Relaxed crystal structures

Ca2In3Sn3 (Pmmm), relaxed in r2SCAN:
{"group": "Pmmm", "cell": {"a": 4.658, "b": 4.872, "c": 9.24}, "sites": [["Ca", "2q", 0, 0, 0.2513], ["In", "1e", 0, 0.5, 0], ["In", "2t", 0.5, 0.5, 0.2473], ["Sn", "1b", 0.5, 0, 0], ["Sn", "1d", 0.5, 0, 0.5], ["Sn", "1g", 0, 0.5, 0.5]]}

Cu3In3O8 (P21/c), relaxed in r2SCAN:
{"group": "P2_1/c", "cell": {"a": 6.11, "b": 10.066, "c": 5.894, "beta": 110.75}, "sites": [["Cu", "2a", 0, 0, 0], ["Cu", "4e", 0.0242, 0.1923, 0.4954], ["In", "2d", 0.5, 0, 0.5], ["In", "4e", 0.4496, 0.6671, 0.477], ["O", "4e", 0.0197, 0.6511, 0.3353], ["O", "4e", 0.2975, 0.6561, 0.0792], ["O", "4e", 0.3226, 0.0128, 0.1031], ["O", "4e", 0.3522, 0.1724, 0.6242]]}

Cu3In3O8 (C2/m), relaxed in r2SCAN:
{"group": "C2/m", "cell": {"a": 10.984, "b": 5.947, "c": 6.08, "beta": 122.37}, "sites": [["In", "2a", 0, 0, 0], ["Cu", "2c", 0, 0, 0.5], ["Cu", "4e", 0.25, 0.25, 0], ["In", "4i", 0.3599, 0, 0.5993], ["O", "4i", 0.2273, 0, 0.753], ["O", "4i", 0.2349, 0, 0.1951], ["O", "8j", -0.0021, 0.2312, 0.7315]]}

Ca3Au3In (Pnma), relaxed in r2SCAN:
{"group": "Pnma", "cell": {"a": 16.658, "b": 4.577, "c": 8.961}, "sites": [["Ca", "4c", 0.0563, 0.25, 0.2495], ["Ca", "4c", 0.1333, 0.25, 0.8686], ["Ca", "4c", 0.3441, 0.25, 0.0245], ["Au", "4c", 0.0298, 0.25, 0.5845], ["Au", "4c", 0.2385, 0.25, 0.3254], ["Au", "4c", 0.452, 0.25, 0.532], ["In", "4c", 0.2923, 0.25, 0.6351]]}

Ca3Au3In (Cmcm), relaxed in r2SCAN:
{"group": "Cmcm", "cell": {"a": 4.283, "b": 10.908, "c": 15.028}, "sites": [["Ca", "8f", 0, 0.3049, 0.1038], ["Ca", "4c", 0, 0.0328, 0.25], ["Au", "8f", 0, 0.5963, 0.1011], ["Au", "4c", 0, 0.7543, 0.25], ["In", "4a", 0, 0, 0]]}

Ca3Au3In (Pnma), relaxed in PBEsol:
{"group": "Pnma", "cell": {"a": 16.494, "b": 4.548, "c": 8.857}, "sites": [["Ca", "4c", 0.0566, 0.25, 0.2504], ["Ca", "4c", 0.1334, 0.25, 0.8696], ["Ca", "4c", 0.3447, 0.25, 0.0258], ["Au", "4c", 0.0292, 0.25, 0.585], ["Au", "4c", 0.2387, 0.25, 0.327], ["Au", "4c", 0.4527, 0.25, 0.5332], ["In", "4c", 0.2924, 0.25, 0.6365]]}

Ba3SnO (Pm-3m), relaxed in r2SCAN:
{"group": "Pm-3m", "cell": {"a": 5.469}, "sites": [["Ba", "3c", 0, 0.5, 0.5], ["Sn", "1a", 0, 0, 0], ["O", "1b", 0.5, 0.5, 0.5]]}
